Relaxed structures from a DFT study of interstitial H in amorphous InGaZnO4 (cooled at 270 K/ps)

They can include metastable forms and reference structures, such as a clean host or a free molecule. Learned potentials proposed many of the starting structures, and made any amorphous part.

A periodic cell (24 Ga, 1 H, 24 In, 96 O and 24 Zn atoms, charge -1), relaxed in HSE06:
169
Lattice="13.0612 0 0 0 13.0612 0 0 0 13.0612" pbc="T T T"
In 2.097 12.219 0.055
Ga 1.296 2.614 0.222
O 2.163 4.307 0.198
O 10.667 0.006 0.345
O 9.498 6.011 0.317
O 12.575 1.923 0.541
Ga 6.528 3.945 0.519
In 7.513 7.046 0.519
O 10.635 10.135 0.499
Ga 11.713 11.575 0.624
O 3.401 10.764 0.656
O 8.475 8.854 0.812
In 11.424 6.152 1.066
O 5.651 8.255 1.137
O 7.748 12.175 1.19
In 6.855 10.225 1.434
O 5.142 4.09 1.701
O 7.868 3.814 1.789
O 11.815 7.995 1.799
Ga 11.537 1.033 1.864
In 5.711 0.049 1.99
O 1.727 2.7 2.113
O 2.146 12.692 2.072
In 3.168 4.411 2.198
O 11.405 4.477 2.22
In 9.992 9.141 2.262
O 12.121 12.304 2.321
Zn 9.637 3.628 2.522
Zn 8.637 0.041 2.569
O 9.865 1.592 2.565
O 6.948 6.637 2.612
O 3.369 8.382 2.624
O 5.354 11.17 2.57
O 4.349 1.442 2.689
In 3.363 10.471 2.734
Ga 2.576 1.249 2.82
O 1.433 5.404 2.816
Ga 5.115 7.565 2.787
O 1.113 10.139 2.757
Zn 6.625 4.772 2.985
Ga 12.907 8.868 3.002
In 0.095 3.819 3.127
O 8.173 10.021 3.187
O 12.369 1.832 3.431
O 6.982 0.742 3.486
O 4.215 6.068 3.461
In 0.811 12.017 3.526
O 11.445 9.759 3.827
In 2.288 7.037 3.913
O 9.544 7.82 3.904
Zn 7.676 8.002 3.878
Zn 4.908 2.527 4.213
O 5.824 8.564 4.186
O 0.398 7.714 4.266
O 9.433 12.514 4.307
O 1.731 0.825 4.418
O 3.304 3.63 4.377
Zn 11.086 11.566 4.508
O 2.957 11.361 4.635
In 9.769 1.48 4.744
O 9.656 3.609 4.652
O 6.214 4.006 4.709
In 8.116 10.836 5.085
Ga 13.051 1.49 5.186
Ga 10.472 8.703 5.214
O 12.67 12.531 5.169
Ga 6.589 0.565 5.274
O 0.097 3.546 5.263
In 4.608 5.272 5.408
O 4.856 1.114 5.59
Zn 7.937 3.705 5.623
O 2.493 5.888 5.775
O 2.717 8.501 5.779
Zn 11.22 3.803 5.916
O 10.003 10.383 5.918
In 3.044 0.187 6.041
O 7.985 1.645 5.962
Ga 5.7 8.623 6.014
O 6.765 11.984 6.024
In 2.077 3.791 6.115
Zn 13.039 8.072 6.079
Ga 3.074 10.236 6.118
O 11.328 1.707 6.154
O 11.218 7.435 6.211
O 7.534 9.009 6.232
O 5.422 6.877 6.496
O 1.608 1.673 6.748
O 4.792 10.05 6.792
Zn 0.064 11.656 6.846
O 12.613 9.817 6.996
O 4.147 4.105 7.132
Ga 2.494 7.206 7.086
O 2.031 11.526 7.058
O 7.752 4.47 7.368
O 10.732 4.624 7.592
O 0.79 7.376 7.71
Zn 10.316 11.231 7.733
Zn 5.716 11.534 7.719
Zn 7.956 1.253 7.942
Zn 5.979 3.892 7.862
Zn 10.863 6.634 7.875
Ga 8.121 8.694 7.979
O 4.085 12.799 8.042
O 1.453 4.096 8.172
O 11.91 12.362 8.17
In 11.026 1.241 8.285
O 6.258 2.072 8.364
O 9.136 7.252 8.415
O 9.315 12.954 8.377
O 3.508 6.771 8.544
Zn 5.523 6.764 8.462
H 6.826 12.621 8.522
Ga 1.329 2.12 8.561
Ga 9.132 4.304 8.556
O 8.944 10.19 8.616
O 12.577 2.525 8.734
In 0.428 9.203 8.712
Ga 4.728 1.291 8.83
Zn 12.567 4.457 8.769
O 9.336 2.481 8.925
O 6.571 8.284 8.936
O 2.513 9.456 9.002
In 3.283 4.651 9.116
In 2.494 11.609 9.174
O 3.248 2.418 9.35
O 5.417 5.022 9.443
O 1.436 0.487 9.52
O 11.797 6.033 9.547
In 8.094 11.732 9.748
O 6.102 10.82 9.965
Zn 12.727 12.689 10.004
O 0.568 10.969 10.072
O 8.625 5.059 10.245
Zn 8.867 7.097 10.301
In 2.87 7.786 10.297
O 5.039 0.738 10.576
O 13.025 8.503 10.622
O 11.432 0.904 10.678
O 2.212 5.755 10.666
Ga 6.288 9.05 10.683
Zn 9.445 1.702 10.758
Zn 6.675 4.759 10.822
Zn 2.883 1.101 10.867
Ga 11.934 7.098 11.007
O 4.731 8.134 11.149
O 8.013 0.475 11.227
O 3.085 11.967 11.171
O 10.352 7.926 11.384
O 7.767 8.212 11.473
O 8.999 10.947 11.469
O 0.403 3.308 11.594
Ga 0.768 9.864 11.6
In 5.1 11.815 11.596
Ga 6.399 1.29 11.72
Ga 11.922 2.261 11.869
O 10.258 3.028 11.907
Ga 1.119 5.042 11.941
O 6.664 3.034 11.979
Zn 9.444 4.696 12.041
O 2.204 8.807 12.037
Ga 9.367 9.303 12.197
O 12.669 6.075 12.4
O 5.945 10.2 12.514
O 2.225 1.176 12.633
O 6.675 5.507 12.595
Zn 8.957 12.413 12.735
O 0.264 11.194 12.799
O 5.548 0.292 13.013
In 4.128 8.999 12.973

A periodic cell (24 Ga, 24 In, 96 O and 24 Zn atoms), relaxed in r2SCAN:
168
Lattice="13.0612 0 0 0 13.0612 0 0 0 13.0612" pbc="T T T"
In 2.141 12.228 0.047
Ga 1.291 2.6 0.242
O 2.16 4.291 0.204
O 9.488 6.031 0.298
O 10.683 0.006 0.358
Ga 6.52 3.976 0.516
In 7.524 7.058 0.492
O 10.692 10.109 0.496
O 12.577 1.901 0.56
O 3.518 10.823 0.616
Ga 11.734 11.576 0.645
O 8.482 8.881 0.809
In 11.422 6.122 1.082
O 5.687 8.355 1.114
O 7.749 12.17 1.198
In 6.876 10.23 1.45
O 5.141 4.08 1.713
O 7.862 3.837 1.789
O 11.832 7.978 1.781
Ga 11.513 1.026 1.886
In 5.711 0.046 2.003
O 1.713 2.682 2.135
O 2.181 12.664 2.085
In 3.157 4.409 2.206
O 11.38 4.428 2.21
In 10.006 9.143 2.256
O 12.102 12.288 2.361
Zn 9.615 3.611 2.521
O 9.817 1.565 2.564
O 6.907 6.651 2.574
O 3.365 8.378 2.573
O 5.372 11.156 2.595
Zn 8.624 13.04 2.628
O 4.361 1.45 2.706
O 1.125 10.132 2.722
In 3.365 10.479 2.701
Ga 2.585 1.239 2.831
O 1.403 5.404 2.822
Ga 5.106 7.573 2.751
Zn 6.615 4.787 2.991
Ga 12.919 8.86 2.978
In 0.075 3.797 3.142
O 8.18 10.039 3.243
O 12.314 1.813 3.474
O 4.204 6.074 3.457
In 0.813 12.005 3.543
O 6.967 0.605 3.587
O 9.522 7.747 3.834
Zn 7.661 8.031 3.844
O 11.45 9.736 3.814
In 2.274 7.043 3.908
Zn 4.923 2.523 4.228
O 5.813 8.556 4.173
O 0.379 7.734 4.289
O 1.713 0.821 4.42
O 3.307 3.619 4.385
O 9.432 12.498 4.364
Zn 11.08 11.537 4.508
O 9.667 3.626 4.646
O 2.939 11.365 4.627
In 9.781 1.483 4.748
O 6.216 4.005 4.71
Ga 10.426 8.639 5.148
Ga 13.036 1.476 5.226
In 8.087 10.885 5.167
O 12.657 12.505 5.2
O 0.081 3.535 5.284
Ga 6.578 0.567 5.391
In 4.598 5.267 5.412
O 4.837 1.12 5.622
Zn 7.952 3.738 5.609
O 2.478 5.877 5.782
O 2.685 8.486 5.75
Zn 11.218 3.801 5.928
O 9.987 10.304 5.88
In 3.028 0.171 6.04
O 7.988 1.692 5.96
Ga 5.693 8.591 6
In 2.064 3.776 6.123
Zn 12.985 8.101 6.083
Ga 3.045 10.219 6.09
O 11.315 1.697 6.195
O 11.188 7.427 6.206
O 7.515 9.028 6.247
O 6.837 12.054 6.325
O 5.435 6.857 6.522
O 4.761 10.014 6.747
O 1.562 1.637 6.763
Zn 0.057 11.707 6.897
O 4.133 4.081 7.147
Ga 2.471 7.205 7.079
O 12.439 9.866 7.128
O 1.997 11.501 7.057
O 7.743 4.459 7.373
O 10.731 4.645 7.585
O 0.758 7.414 7.688
Zn 10.625 10.802 7.706
Zn 5.656 11.386 7.8
Zn 7.975 1.398 7.936
Zn 5.971 3.901 7.853
Zn 10.872 6.644 7.883
Ga 8.14 8.682 7.973
O 4.112 12.752 8.062
O 1.419 4.082 8.184
O 11.84 12.324 8.218
In 10.968 1.199 8.31
O 6.225 2.037 8.285
O 9.099 7.191 8.4
O 9.142 13.015 8.407
O 3.492 6.775 8.536
Zn 5.514 6.801 8.495
Ga 1.27 2.112 8.573
Ga 9.135 4.357 8.56
O 9.095 10.107 8.636
Ga 4.692 1.297 8.814
O 12.524 2.51 8.758
Zn 12.526 4.435 8.773
In 0.427 9.198 8.755
O 6.549 8.375 8.917
O 9.343 2.537 8.958
O 2.518 9.458 8.988
In 3.269 4.647 9.116
In 2.471 11.612 9.175
O 3.218 2.397 9.348
O 5.423 5.038 9.436
O 1.39 0.472 9.525
O 11.796 6.036 9.538
O 6.262 11.071 9.706
In 8.329 11.706 9.773
Zn 12.692 12.667 10.049
O 0.548 10.956 10.107
O 8.634 5.079 10.266
Zn 8.905 7.093 10.307
In 2.846 7.779 10.302
O 5.093 0.798 10.56
O 11.392 0.874 10.694
O 2.2 5.745 10.667
O 0.03 8.449 10.664
Ga 6.333 9.088 10.669
Zn 9.414 1.741 10.777
Zn 6.684 4.804 10.819
Zn 2.84 1.126 10.863
Ga 11.955 7.067 11.022
O 4.752 8.162 11.077
O 3.118 12.012 11.139
O 8.033 0.469 11.252
O 10.387 7.936 11.364
O 7.805 8.223 11.454
O 9.083 10.957 11.528
In 5.154 11.899 11.5
O 0.416 3.26 11.581
Ga 0.763 9.855 11.646
Ga 6.435 1.331 11.744
Ga 11.92 2.233 11.88
O 10.263 3.023 11.938
Ga 1.113 5.005 11.936
O 6.742 3.074 11.97
Zn 9.461 4.689 12.053
O 2.23 8.829 12.055
Ga 9.425 9.296 12.215
O 6.014 10.226 12.29
O 12.659 6.023 12.403
O 2.26 1.187 12.648
O 6.593 5.55 12.589
O 0.292 11.204 12.829
Zn 8.969 12.457 12.765
In 4.164 9.036 12.912
O 5.567 0.314 13.014

A periodic cell (24 Ga, 1 H, 24 In, 96 O and 24 Zn atoms, charge +1), relaxed in r2SCAN:
169
Lattice="13.0612 0 0 0 13.0612 0 0 0 13.0612" pbc="T T T"
In 2.229 12.245 0.051
Ga 1.267 2.606 0.241
O 2.175 4.294 0.195
O 9.572 6.147 0.396
O 10.754 10.086 0.416
O 10.641 13.05 0.368
Ga 6.555 3.905 0.527
In 7.582 7.074 0.547
O 12.542 1.91 0.594
Ga 11.737 11.594 0.628
O 3.543 10.819 0.7
O 8.481 8.962 0.801
In 11.509 6.108 1.11
O 5.733 8.431 1.149
O 7.737 12.13 1.225
O 5.152 4.193 1.651
In 6.912 10.22 1.668
O 7.872 3.777 1.82
O 11.923 7.987 1.756
In 5.675 0.038 1.938
Ga 11.499 1.022 1.904
O 1.69 2.702 2.13
O 2.178 12.688 2.093
In 3.152 4.435 2.175
O 11.402 4.419 2.227
In 10.072 9.083 2.16
O 12.079 12.278 2.371
Zn 9.637 3.619 2.539
Zn 8.594 0.053 2.607
O 4.352 1.506 2.594
O 9.822 1.58 2.572
O 6.911 6.651 2.57
O 3.369 8.394 2.584
O 5.383 11.195 2.709
Ga 2.585 1.267 2.821
O 1.39 5.431 2.803
Ga 5.109 7.587 2.755
O 1.15 10.143 2.805
In 3.369 10.498 2.762
Zn 6.626 4.783 2.972
Ga 12.954 8.866 2.99
In 0.084 3.788 3.151
O 8.258 9.953 3.32
O 4.199 6.094 3.447
O 6.93 0.709 3.497
O 12.289 1.804 3.519
In 0.806 12.048 3.545
O 9.578 7.621 3.747
O 11.441 9.736 3.745
In 2.251 7.05 3.908
Zn 7.706 7.973 3.851
Zn 4.926 2.533 4.156
O 5.862 8.562 4.159
O 3.306 3.633 4.344
O 0.31 7.707 4.329
O 9.403 12.517 4.342
O 1.712 0.859 4.417
Zn 11.058 11.557 4.436
O 9.687 3.636 4.649
O 6.217 4.008 4.685
O 2.908 11.411 4.661
In 9.83 1.486 4.761
Ga 10.405 8.632 4.99
In 8.096 10.897 5.194
O 12.624 12.52 5.2
Ga 6.581 0.621 5.304
Ga 13.043 1.504 5.264
O 0.084 3.574 5.284
In 4.61 5.274 5.383
O 4.829 1.14 5.551
Zn 7.957 3.731 5.583
O 2.486 5.9 5.763
O 2.637 8.516 5.755
O 9.99 10.274 5.786
O 8.008 1.697 5.934
Zn 11.225 3.824 5.925
In 3.017 0.203 6.029
Ga 5.654 8.639 5.976
In 2.078 3.796 6.092
Zn 12.972 8.113 6.115
Ga 2.996 10.249 6.111
O 11.331 1.746 6.248
O 6.838 12.116 6.236
O 7.457 9.059 6.324
O 5.391 6.902 6.497
O 11.057 7.823 6.473
O 4.73 10.068 6.713
O 1.519 1.655 6.764
Zn 0.001 11.732 6.881
O 4.146 4.098 7.113
Ga 2.477 7.209 7.072
O 1.932 11.493 7.09
O 12.481 9.918 7.225
O 7.716 4.485 7.331
O 10.699 4.666 7.58
Zn 10.605 9.748 7.566
O 0.76 7.439 7.691
Zn 5.626 11.517 7.669
Zn 5.972 3.859 7.814
Zn 8.005 1.331 7.902
Zn 10.758 6.616 7.916
O 4.027 12.832 7.998
O 1.444 4.154 8.124
Ga 7.975 8.629 8.057
O 6.249 1.997 8.243
H 11.073 12.172 8.262
O 11.965 12.568 8.282
In 10.989 1.454 8.399
Zn 5.476 6.739 8.439
O 8.959 7.133 8.421
O 9.309 13.045 8.396
O 3.473 6.791 8.548
Ga 1.302 2.17 8.58
Ga 9.076 4.384 8.551
O 9.095 9.978 8.648
Ga 4.681 1.334 8.774
O 12.585 2.653 8.83
Zn 12.62 4.572 8.774
In 0.518 9.207 8.808
O 9.267 2.571 8.983
O 6.399 8.358 9.024
In 3.272 4.662 9.102
O 2.575 9.479 9.074
In 2.437 11.666 9.181
O 3.202 2.452 9.304
O 5.423 5.006 9.416
O 11.798 6.119 9.519
O 6.344 11.518 9.451
O 1.401 0.541 9.566
In 8.403 11.714 9.684
O 0.518 11.023 10.114
Zn 12.753 12.803 10.212
O 8.615 5.038 10.267
Zn 8.93 7.003 10.349
In 2.84 7.739 10.364
O 4.981 0.877 10.547
O 2.131 5.73 10.628
O 11.374 0.989 10.72
O 0.024 8.503 10.699
Zn 9.329 1.843 10.844
Zn 6.661 4.738 10.801
Ga 6.217 8.651 10.849
Zn 2.899 1.169 10.88
Ga 11.955 7.111 11.036
O 3.13 11.994 11.13
In 5.203 11.857 11.236
O 8.021 0.495 11.258
O 4.689 7.711 11.341
O 10.37 7.98 11.296
O 9.003 10.944 11.495
O 7.797 8.041 11.55
Ga 6.379 1.272 11.729
O 0.355 3.3 11.65
Ga 0.764 9.922 11.658
Ga 11.832 2.328 11.958
O 6.592 3.021 11.97
O 10.163 3.1 12.033
Ga 1.105 5.018 11.953
O 5.811 10.076 11.978
O 2.233 8.893 12.052
Zn 9.241 4.74 12.22
Ga 9.433 9.317 12.194
O 12.678 6.071 12.401
O 2.252 1.206 12.646
O 7.038 5.398 12.579
Zn 8.921 12.445 12.749
O 0.323 11.276 12.842
O 5.559 0.139 12.926
In 4.126 9.03 12.967

A periodic cell (24 Ga, 1 H, 24 In, 96 O and 24 Zn atoms, charge +1), relaxed in HSE06:
169
Lattice="13.0612 0 0 0 13.0612 0 0 0 13.0612" pbc="T T T"
In 2.21 12.249 0.041
O 2.173 4.306 0.217
Ga 1.287 2.608 0.25
O 9.53 6.072 0.325
O 10.722 10.095 0.45
O 10.646 13.043 0.367
Ga 6.512 3.959 0.544
In 7.567 7.048 0.528
O 12.566 1.89 0.589
Ga 11.734 11.587 0.634
O 3.474 10.801 0.7
O 8.47 8.919 0.819
In 11.462 6.109 1.079
O 5.686 8.477 1.161
O 7.743 12.093 1.241
O 5.129 4.085 1.727
In 6.904 10.205 1.7
O 7.873 3.863 1.797
O 11.877 7.963 1.766
In 5.669 0.031 1.939
Ga 11.501 1.02 1.896
O 1.695 2.709 2.138
O 2.125 12.694 2.073
In 3.148 4.438 2.199
O 11.401 4.439 2.215
In 10.05 9.085 2.178
O 12.068 12.277 2.373
Zn 9.624 3.62 2.539
O 6.884 6.669 2.55
Zn 8.589 0.049 2.612
O 4.33 1.447 2.627
O 9.826 1.579 2.577
O 3.347 8.399 2.667
O 5.35 11.193 2.67
Ga 2.561 1.253 2.816
O 1.398 5.422 2.828
Ga 5.089 7.606 2.761
O 1.117 10.137 2.797
In 3.346 10.487 2.755
Zn 6.606 4.799 2.982
Ga 12.932 8.849 2.982
In 0.077 3.8 3.14
O 8.254 9.949 3.331
O 6.923 0.7 3.488
O 12.3 1.817 3.496
O 4.201 6.096 3.45
In 0.796 12.035 3.536
O 11.427 9.722 3.741
O 9.568 7.621 3.759
Zn 7.696 7.954 3.843
In 2.241 7.042 3.926
Zn 4.912 2.532 4.149
O 5.865 8.563 4.164
O 0.306 7.707 4.323
O 9.404 12.519 4.348
O 1.704 0.843 4.418
O 3.307 3.642 4.364
Zn 11.058 11.556 4.42
O 2.897 11.403 4.649
O 9.678 3.623 4.653
O 6.213 4.02 4.697
In 9.82 1.484 4.758
Ga 10.406 8.623 4.993
Ga 13.047 1.507 5.233
In 8.111 10.889 5.199
O 12.629 12.511 5.187
Ga 6.58 0.611 5.294
O 0.09 3.57 5.269
In 4.604 5.277 5.384
O 4.83 1.126 5.546
Zn 7.947 3.723 5.596
O 2.484 5.909 5.77
O 2.577 8.534 5.794
O 9.993 10.268 5.779
O 8.008 1.682 5.93
Zn 11.222 3.819 5.917
In 3.021 0.209 6.025
Ga 5.664 8.643 5.976
In 2.077 3.805 6.091
Zn 12.991 8.12 6.119
Ga 2.998 10.255 6.104
O 11.334 1.741 6.225
O 6.843 12.102 6.21
O 7.462 9.058 6.33
O 5.376 6.911 6.492
O 11.07 7.833 6.474
O 4.73 10.068 6.702
O 1.548 1.671 6.752
Zn 0.017 11.732 6.872
O 4.148 4.12 7.115
Ga 2.468 7.207 7.085
O 1.955 11.512 7.09
O 12.504 9.922 7.241
O 7.725 4.471 7.351
O 10.7 4.658 7.583
Zn 10.621 9.753 7.554
O 0.754 7.433 7.708
Zn 5.633 11.522 7.658
Zn 5.97 3.856 7.835
Zn 8.021 1.335 7.905
Zn 10.762 6.606 7.904
O 4.04 12.837 8.01
O 1.46 4.154 8.122
Ga 7.987 8.626 8.056
O 6.253 1.989 8.231
H 11.06 12.206 8.251
O 11.959 12.577 8.258
In 11.014 1.464 8.376
Zn 5.466 6.745 8.435
O 8.973 7.136 8.43
O 9.325 13.053 8.439
Ga 1.328 2.167 8.565
Ga 9.08 4.376 8.565
O 3.464 6.789 8.555
O 9.105 9.976 8.638
Ga 4.697 1.333 8.788
O 12.61 2.644 8.816
Zn 12.633 4.568 8.777
In 0.543 9.207 8.806
O 9.303 2.568 8.981
O 6.416 8.355 9.023
In 3.279 4.664 9.099
O 2.583 9.478 9.087
In 2.462 11.664 9.182
O 3.217 2.457 9.304
O 5.42 5.011 9.419
O 6.366 11.553 9.443
O 1.429 0.54 9.547
O 11.786 6.105 9.533
In 8.418 11.694 9.685
O 0.554 11.023 10.104
Zn 12.781 12.793 10.171
O 8.604 5.044 10.29
Zn 8.939 7.022 10.353
In 2.849 7.731 10.366
O 5.017 0.92 10.568
O 2.142 5.727 10.638
O 11.416 0.969 10.704
O 13.056 8.53 10.684
Zn 9.392 1.764 10.823
Zn 6.631 4.78 10.848
Ga 6.222 8.665 10.839
Zn 2.913 1.171 10.88
Ga 11.963 7.118 11.03
O 3.163 12.018 11.123
In 5.235 11.906 11.225
O 8.032 0.49 11.278
O 4.686 7.749 11.322
O 10.375 7.965 11.339
O 7.797 8.057 11.549
O 9.011 10.927 11.491
Ga 0.771 9.921 11.646
O 0.38 3.302 11.664
Ga 6.418 1.309 11.755
Ga 11.886 2.29 11.946
O 5.794 10.104 11.934
O 10.221 3.041 12.001
O 6.671 3.05 12.01
Ga 1.117 5.024 11.968
O 2.229 8.882 12.037
Zn 9.379 4.689 12.119
Ga 9.424 9.307 12.214
O 12.673 6.071 12.4
O 2.254 1.204 12.643
O 6.689 5.515 12.621
O 0.312 11.269 12.827
Zn 8.917 12.418 12.761
O 5.6 0.159 12.933
In 4.137 9.074 12.922

A periodic cell (24 Ga, 1 H, 24 In, 96 O and 24 Zn atoms, charge +1), relaxed in r2SCAN:
169
Lattice="13.0612 0 0 0 13.0612 0 0 0 13.0612" pbc="T T T"
In 2.18 12.223 0.048
Ga 1.294 2.591 0.249
O 2.172 4.281 0.202
O 9.543 6.059 0.308
O 10.7 13.053 0.376
Ga 6.53 3.963 0.534
In 7.581 7.029 0.539
O 10.707 10.116 0.511
O 12.581 1.887 0.569
O 3.565 10.827 0.629
Ga 11.766 11.574 0.666
O 8.501 8.893 0.813
In 11.477 6.117 1.094
O 5.738 8.378 1.114
O 7.751 12.136 1.191
In 6.883 10.213 1.492
O 5.151 4.095 1.726
O 7.878 3.85 1.802
O 11.845 7.979 1.805
Ga 11.522 1.031 1.897
In 5.683 0.026 1.986
O 1.708 2.688 2.141
O 2.194 12.668 2.085
In 3.158 4.412 2.197
O 11.399 4.426 2.214
In 10.021 9.113 2.265
O 12.097 12.276 2.401
Zn 9.631 3.631 2.528
O 3.38 8.37 2.479
Zn 8.615 0.03 2.586
O 9.824 1.584 2.551
O 6.917 6.647 2.594
O 5.388 11.149 2.64
O 4.367 1.469 2.67
Ga 5.123 7.571 2.733
O 1.13 10.142 2.71
In 3.372 10.476 2.703
Ga 2.594 1.246 2.824
O 1.403 5.416 2.808
Zn 6.625 4.779 3.007
Ga 12.928 8.876 2.991
In 0.084 3.797 3.151
O 8.187 10.005 3.228
O 6.964 0.614 3.546
O 12.305 1.813 3.494
O 4.211 6.091 3.458
In 0.852 12.012 3.563
O 11.445 9.738 3.836
In 2.29 7.045 3.883
O 9.516 7.75 3.867
Zn 7.655 8.007 3.886
Zn 4.921 2.532 4.208
O 5.803 8.569 4.155
O 0.418 7.768 4.303
O 9.433 12.509 4.319
O 1.729 0.841 4.42
O 3.308 3.628 4.381
Zn 11.104 11.594 4.361
O 9.675 3.638 4.649
O 2.907 11.371 4.612
In 9.805 1.495 4.737
O 6.218 4.009 4.725
In 8.067 10.907 5.073
Ga 13.041 1.486 5.246
Ga 10.411 8.669 5.171
O 12.656 12.519 5.193
O 0.074 3.554 5.285
Ga 6.596 0.591 5.351
In 4.599 5.272 5.412
O 4.85 1.112 5.584
Zn 7.963 3.751 5.613
O 2.798 8.481 5.726
O 2.48 5.887 5.767
O 8.003 1.703 5.944
Zn 11.218 3.815 5.933
O 9.928 10.322 5.894
In 3.023 0.209 6.046
Ga 5.605 8.626 5.971
In 2.055 3.795 6.117
Zn 12.963 8.081 6.081
Ga 3.029 10.239 6.081
O 11.312 1.708 6.21
O 11.166 7.441 6.218
O 7.439 9.039 6.259
O 6.898 12.079 6.294
O 5.42 6.888 6.529
O 4.754 10.094 6.723
O 1.519 1.645 6.759
Zn 0.066 11.732 6.88
O 4.131 4.093 7.146
Ga 2.49 7.215 7.058
O 12.425 9.882 7.128
O 1.984 11.495 7.056
O 7.743 4.481 7.38
O 10.709 4.655 7.594
Zn 10.7 10.882 7.605
O 0.78 7.449 7.664
H 8.447 10.878 7.726
Zn 5.616 11.522 7.725
Zn 7.967 1.374 7.909
Zn 5.971 3.896 7.854
Zn 10.848 6.65 7.887
Ga 7.979 8.61 7.965
O 4.041 12.837 8.027
O 1.396 4.104 8.161
O 11.852 12.351 8.216
In 10.965 1.218 8.325
O 6.224 2.029 8.282
O 8.838 10.299 8.406
O 9.146 12.985 8.39
O 3.463 6.782 8.548
Zn 5.457 6.776 8.49
O 9.14 7.351 8.472
Ga 1.254 2.131 8.576
Ga 9.127 4.319 8.57
In 0.45 9.22 8.74
Ga 4.671 1.34 8.824
O 12.51 2.533 8.785
Zn 12.525 4.459 8.774
O 9.316 2.507 8.97
O 6.462 8.376 9.02
O 2.535 9.473 9.021
In 3.246 4.651 9.113
In 2.449 11.637 9.169
O 3.178 2.433 9.332
O 5.418 5.027 9.439
O 1.375 0.491 9.537
O 11.772 6.053 9.54
O 6.247 11.46 9.56
In 8.249 11.888 9.898
O 0.517 10.967 10.096
Zn 12.687 12.691 10.069
O 8.64 5.061 10.266
In 2.797 7.759 10.332
Zn 8.978 7.034 10.36
O 4.996 0.879 10.594
O 2.152 5.731 10.647
O 0.084 8.439 10.644
O 11.366 0.881 10.705
Zn 9.396 1.792 10.817
Zn 6.665 4.793 10.833
Zn 2.838 1.154 10.872
Ga 6.269 8.751 10.852
Ga 11.988 7.081 11.02
O 3.095 11.995 11.128
O 4.687 7.872 11.241
O 8.029 0.51 11.319
O 10.432 7.99 11.342
In 5.138 11.866 11.383
O 7.835 8.076 11.532
O 9.086 10.93 11.498
O 0.412 3.25 11.597
Ga 0.762 9.879 11.633
Ga 6.372 1.32 11.774
Ga 11.917 2.231 11.895
Ga 1.113 4.989 11.944
O 10.267 3.04 11.973
O 6.717 3.053 11.993
Zn 9.45 4.699 12.087
O 2.22 8.86 12.066
O 5.935 10.128 12.115
Ga 9.467 9.297 12.249
O 12.676 6.034 12.403
O 6.672 5.523 12.605
O 2.269 1.185 12.66
O 0.308 11.221 12.831
Zn 9.002 12.42 12.795
O 5.557 0.203 12.984
In 4.11 8.982 12.982
